Relaxed structures from a DFT study of BHOC(CH3)(CHC(CH3)(O)) adsorbed on Rh(211)

They can include metastable forms and reference structures, such as a clean host or a free molecule. Learned potentials proposed many of the starting structures, and made any amorphous part.

A slab (BC5H8O2Rh72), relaxed in rev-vdW-DF2 with the first 36 atoms held:
88
Lattice="10.4379 0 0 -2.0876 10.227 0 0 0 25" pbc="T T F"
Rh 9.394 0.852 6
Rh 7.307 2.557 6
Rh 5.219 4.261 6
Rh 3.131 5.966 6
Rh 1.044 7.67 6
Rh -1.044 9.375 6
Rh 3.479 0 6.778
Rh 1.392 1.704 6.778
Rh -0.696 3.409 6.778
Rh 7.654 5.114 6.778
Rh 5.567 6.818 6.778
Rh 3.479 8.523 6.778
Rh 5.915 0.852 7.556
Rh 3.827 2.557 7.556
Rh 1.74 4.261 7.556
Rh -0.348 5.966 7.556
Rh 8.002 7.67 7.556
Rh 5.915 9.375 7.556
Rh 0 0 8.334
Rh 8.35 1.704 8.334
Rh 6.263 3.409 8.334
Rh 4.175 5.114 8.334
Rh 2.088 6.818 8.334
Rh 0 8.523 8.334
Rh 2.436 0.852 9.112
Rh 0.348 2.557 9.112
Rh 8.698 4.261 9.112
Rh 6.611 5.966 9.112
Rh 4.523 7.67 9.112
Rh 2.436 9.375 9.112
Rh 6.959 0 9.89
Rh 4.871 1.704 9.89
Rh 2.783 3.409 9.89
Rh 0.696 5.114 9.89
Rh -1.392 6.818 9.89
Rh 6.959 8.523 9.89
Rh 5.212 4.245 10.65
Rh 3.127 5.961 10.642
Rh 9.381 0.842 10.655
Rh 7.295 2.538 10.672
Rh 1.031 7.66 10.652
Rh -1.055 9.366 10.657
Rh 1.354 1.702 11.436
Rh 9.731 3.371 11.441
Rh 7.651 5.086 11.401
Rh 5.556 6.805 11.387
Rh 3.462 8.515 11.392
Rh 1.385 10.216 11.387
Rh 5.891 0.877 12.226
Rh 3.8 2.584 12.206
Rh 1.732 4.244 12.162
Rh -0.329 5.942 12.204
Rh 8.006 7.667 12.176
Rh 5.901 9.385 12.184
Rh 8.34 1.699 13.048
Rh 6.246 3.407 13.033
Rh 4.208 5.133 12.993
Rh 2.102 6.818 13.006
Rh 0.008 8.508 13.039
Rh 8.341 10.216 13.011
Rh 2.399 0.789 13.677
Rh 8.664 4.26 13.693
Rh 6.602 5.966 13.693
Rh 4.523 7.652 13.688
Rh 2.437 9.333 13.686
Rh 0.314 2.472 13.997
Rh 2.803 3.491 14.45
Rh 8.978 6.793 14.413
Rh 6.921 8.48 14.418
Rh 4.834 10.162 14.43
Rh 4.821 1.615 14.515
Rh 0.655 5.173 14.453
B 2.942 1.706 15.532
H -1.891 9.822 16.018
H 4.198 1.485 16.114
C 0.601 1.71 16.08
C -0.016 3 16.098
O 1.905 4.524 16.1
H 9.179 0.628 16.231
H 9.347 2.99 16.308
C 0.619 4.293 16.39
C 10.24 0.51 16.496
O 1.945 1.552 16.486
H 9.364 5.183 17.387
H 0.418 6.18 17.403
C 0.022 5.158 17.468
H 10.331 0.382 17.589
H 0.285 4.744 18.458

A slab (BC5H8O2Rh72), relaxed in rev-vdW-DF2 with the first 36 atoms held:
88
Lattice="10.4379 0 0 -2.0876 10.227 0 0 0 25" pbc="T T F"
Rh 9.394 0.852 6
Rh 7.307 2.557 6
Rh 5.219 4.261 6
Rh 3.131 5.966 6
Rh 1.044 7.67 6
Rh -1.044 9.375 6
Rh 3.479 0 6.778
Rh 1.392 1.704 6.778
Rh -0.696 3.409 6.778
Rh 7.654 5.114 6.778
Rh 5.567 6.818 6.778
Rh 3.479 8.523 6.778
Rh 5.915 0.852 7.556
Rh 3.827 2.557 7.556
Rh 1.74 4.261 7.556
Rh -0.348 5.966 7.556
Rh 8.002 7.67 7.556
Rh 5.915 9.375 7.556
Rh 0 0 8.334
Rh 8.35 1.704 8.334
Rh 6.263 3.409 8.334
Rh 4.175 5.114 8.334
Rh 2.088 6.818 8.334
Rh 0 8.523 8.334
Rh 2.436 0.852 9.112
Rh 0.348 2.557 9.112
Rh 8.698 4.261 9.112
Rh 6.611 5.966 9.112
Rh 4.523 7.67 9.112
Rh 2.436 9.375 9.112
Rh 6.959 0 9.89
Rh 4.871 1.704 9.89
Rh 2.783 3.409 9.89
Rh 0.696 5.114 9.89
Rh -1.392 6.818 9.89
Rh 6.959 8.523 9.89
Rh 5.211 4.249 10.648
Rh 3.13 5.953 10.632
Rh -1.057 9.362 10.642
Rh 9.378 0.84 10.664
Rh 7.301 2.547 10.655
Rh 1.039 7.662 10.651
Rh 1.373 1.682 11.393
Rh 9.72 3.39 11.405
Rh 7.635 5.094 11.402
Rh 5.542 6.804 11.417
Rh 3.467 8.496 11.432
Rh 1.378 10.192 11.406
Rh 5.923 0.846 12.183
Rh 3.831 2.551 12.166
Rh 1.729 4.269 12.173
Rh -0.356 5.961 12.177
Rh 8.005 7.674 12.19
Rh 5.902 9.381 12.201
Rh 6.28 3.404 13.027
Rh 4.163 5.101 13.003
Rh 2.084 6.826 13.023
Rh 8.344 10.221 13.023
Rh 8.331 1.684 13.061
Rh 0.007 8.521 13.075
Rh 2.399 0.879 13.682
Rh 0.332 2.519 13.685
Rh 8.675 4.237 13.734
Rh 6.602 5.939 13.68
Rh 4.538 7.625 13.728
Rh 2.372 9.461 13.773
Rh 4.837 1.766 14.409
Rh 2.736 3.399 14.396
Rh 6.992 8.477 14.418
Rh 0.703 5.099 14.46
Rh -1.374 6.813 14.473
Rh 4.772 10.116 14.565
B 0.872 7.289 14.769
H -0.991 5.16 15.194
O 4.42 7.377 15.748
C 1.965 9.155 15.809
O 1.497 7.803 15.896
H -0.044 9.985 15.926
C 3.348 9.467 16.25
C 4.472 8.581 16.287
H 3.331 0.869 16.505
C 0.921 10.043 16.462
H 6.562 8.499 16.83
H 5.505 0.116 16.906
C 5.591 8.805 17.276
H 0.745 9.686 17.494
H 5.662 9.848 17.609
H 5.432 8.153 18.153

A slab (BC5H8O2Rh72), relaxed in rev-vdW-DF2 with the first 36 atoms held:
88
Lattice="10.4379 0 0 -2.0876 10.227 0 0 0 25" pbc="T T F"
Rh 9.394 0.852 6
Rh 7.307 2.557 6
Rh 5.219 4.261 6
Rh 3.131 5.966 6
Rh 1.044 7.67 6
Rh -1.044 9.375 6
Rh 3.479 0 6.778
Rh 1.392 1.704 6.778
Rh -0.696 3.409 6.778
Rh 7.654 5.114 6.778
Rh 5.567 6.818 6.778
Rh 3.479 8.523 6.778
Rh 5.915 0.852 7.556
Rh 3.827 2.557 7.556
Rh 1.74 4.261 7.556
Rh -0.348 5.966 7.556
Rh 8.002 7.67 7.556
Rh 5.915 9.375 7.556
Rh 0 0 8.334
Rh 8.35 1.704 8.334
Rh 6.263 3.409 8.334
Rh 4.175 5.114 8.334
Rh 2.088 6.818 8.334
Rh 0 8.523 8.334
Rh 2.436 0.852 9.112
Rh 0.348 2.557 9.112
Rh 8.698 4.261 9.112
Rh 6.611 5.966 9.112
Rh 4.523 7.67 9.112
Rh 2.436 9.375 9.112
Rh 6.959 0 9.89
Rh 4.871 1.704 9.89
Rh 2.783 3.409 9.89
Rh 0.696 5.114 9.89
Rh -1.392 6.818 9.89
Rh 6.959 8.523 9.89
Rh 9.405 0.832 10.618
Rh 7.293 2.545 10.639
Rh 5.204 4.238 10.668
Rh 3.118 5.956 10.661
Rh 1.028 7.656 10.666
Rh -1.052 9.363 10.656
Rh 1.363 1.694 11.43
Rh 9.733 3.387 11.398
Rh 7.634 5.088 11.403
Rh 5.541 6.797 11.396
Rh 3.46 8.508 11.398
Rh 1.363 10.217 11.407
Rh 5.891 0.855 12.18
Rh 3.806 2.578 12.221
Rh 1.727 4.25 12.193
Rh -0.341 5.961 12.19
Rh 8.005 7.673 12.177
Rh 5.905 9.378 12.171
Rh 10.428 0.001 13.015
Rh 8.354 1.697 12.959
Rh 4.158 5.106 13.041
Rh 2.087 6.816 13.04
Rh 0.007 8.536 13.04
Rh 6.274 3.429 13.098
Rh 2.437 0.858 13.707
Rh 8.671 4.323 13.678
Rh 6.582 6.006 13.698
Rh 4.502 7.657 13.696
Rh 2.436 9.361 13.711
Rh 0.252 2.528 13.84
Rh 6.975 0.032 14.431
Rh 8.992 6.835 14.412
Rh 6.91 8.506 14.415
Rh 4.858 1.636 14.463
Rh 2.744 3.38 14.489
Rh 0.615 5.054 14.496
B 7.551 2.132 14.812
H 6.186 2.835 14.871
C 9.822 2.643 15.79
O 8.343 2.711 15.796
H 9.9 0.512 16.161
C -0.153 3.994 16.235
O 2.235 3.558 16.417
C -0.18 1.45 16.614
C 1.195 4.371 16.569
H 0.915 1.417 16.691
H 9.496 4.611 16.681
H 2.335 6.118 17.076
C 1.453 5.572 17.442
H 0.592 6.252 17.474
H 9.828 1.536 17.629
H 1.675 5.228 18.467

A slab (BC5H8O2Rh72), relaxed in rev-vdW-DF2 with the first 36 atoms held:
88
Lattice="10.4379 0 0 -2.0876 10.227 0 0 0 25" pbc="T T F"
Rh 9.394 0.852 6
Rh 7.307 2.557 6
Rh 5.219 4.261 6
Rh 3.131 5.966 6
Rh 1.044 7.67 6
Rh -1.044 9.375 6
Rh 3.479 0 6.778
Rh 1.392 1.704 6.778
Rh -0.696 3.409 6.778
Rh 7.654 5.114 6.778
Rh 5.567 6.818 6.778
Rh 3.479 8.523 6.778
Rh 5.915 0.852 7.556
Rh 3.827 2.557 7.556
Rh 1.74 4.261 7.556
Rh -0.348 5.966 7.556
Rh 8.002 7.67 7.556
Rh 5.915 9.375 7.556
Rh 0 0 8.334
Rh 8.35 1.704 8.334
Rh 6.263 3.409 8.334
Rh 4.175 5.114 8.334
Rh 2.088 6.818 8.334
Rh 0 8.523 8.334
Rh 2.436 0.852 9.112
Rh 0.348 2.557 9.112
Rh 8.698 4.261 9.112
Rh 6.611 5.966 9.112
Rh 4.523 7.67 9.112
Rh 2.436 9.375 9.112
Rh 6.959 0 9.89
Rh 4.871 1.704 9.89
Rh 2.783 3.409 9.89
Rh 0.696 5.114 9.89
Rh -1.392 6.818 9.89
Rh 6.959 8.523 9.89
Rh 9.376 0.846 10.636
Rh 5.215 4.248 10.646
Rh 3.122 5.945 10.645
Rh 7.297 2.545 10.653
Rh 1.023 7.664 10.65
Rh -1.049 9.36 10.66
Rh 1.374 1.67 11.425
Rh 9.727 3.382 11.404
Rh 7.638 5.096 11.404
Rh 5.553 6.791 11.407
Rh 3.459 8.5 11.392
Rh 1.364 10.207 11.409
Rh 5.912 0.843 12.176
Rh 3.813 2.541 12.175
Rh 1.733 4.258 12.197
Rh -0.348 5.975 12.176
Rh 8.011 7.665 12.188
Rh 5.911 9.373 12.18
Rh 0.009 0.004 13.032
Rh 8.364 1.711 13.032
Rh 6.267 3.398 13.025
Rh 4.178 5.098 13.033
Rh 2.093 6.793 12.961
Rh 0.033 8.517 13.2
Rh 0.364 2.578 13.717
Rh 8.68 4.249 13.701
Rh 6.591 5.931 13.709
Rh 4.485 7.628 13.686
Rh 2.482 9.37 13.708
Rh 2.457 0.834 13.854
Rh 4.89 1.698 14.415
Rh 2.788 3.378 14.425
Rh 0.668 5.091 14.445
Rh 4.842 10.2 14.442
Rh 9.032 6.777 14.475
Rh 6.905 8.473 14.452
B 8.41 9.676 14.978
C 0.592 8.659 15.29
H 1.718 8.583 15.412
H 5.976 9.421 15.578
C 0.144 10.031 15.71
O 0.966 6.372 15.926
C 0.061 7.374 15.929
O -1.262 10.043 16.02
H 4.054 0.46 16.678
C 2.969 0.443 16.868
H 2.617 1.471 17.031
C -0.715 7.404 17.24
H -1.522 8.14 17.259
H -1.12 6.4 17.437
H 0.703 10.091 17.793
H -0.004 7.634 18.055
